Relaxed crystal structures

CuMnVO4 (Cmcm), relaxed in r2SCAN+U:
{"group": "Cmcm", "cell": {"a": 5.823, "b": 8.725, "c": 6.372}, "sites": [["Cu", "4c", 0, 0.3203, 0.25], ["Mn", "4a", 0, 0, 0], ["V", "4c", 0, 0.6394, 0.25], ["O", "8f", 0, 0.247, 0.5316], ["O", "8g", 0.2447, 0.5204, 0.25]]}

LiMnVO4 (Cmcm), relaxed in r2SCAN+U:
{"group": "Cmcm", "cell": {"a": 5.781, "b": 8.685, "c": 6.302}, "sites": [["Li", "4c", 0, 0.3383, 0.25], ["Mn", "4a", 0, 0, 0], ["V", "4c", 0, 0.6442, 0.25], ["O", "8f", 0, 0.2445, 0.5296], ["O", "8g", 0.2372, 0.5195, 0.25]]}

DyVO3 (Pnma), relaxed in r2SCAN+U:
{"group": "Pnma", "cell": {"a": 5.682, "b": 7.523, "c": 5.259}, "sites": [["Dy", "4c", 0.072, 0.25, 0.48], ["V", "4a", 0, 0, 0], ["O", "4c", 0.4565, 0.25, 0.6148], ["O", "8d", 0.189, 0.5569, 0.6948]]}

CuMg2V2O8 (P21/c), relaxed in r2SCAN+U:
{"group": "P2_1/c", "cell": {"a": 6.389, "b": 8.121, "c": 6.161, "beta": 115.97}, "sites": [["Cu", "2a", 0, 0, 0], ["Mg", "4e", 0.2707, 0.2492, 0.3837], ["V", "4e", 0.2427, 0.6247, 0.1376], ["O", "4e", 0.0058, 0.2386, 0.0018], ["O", "4e", 0.225, 0.5024, 0.3572], ["O", "4e", 0.2461, 0.5028, 0.9228], ["O", "4e", 0.4997, 0.2295, 0.2401]]}
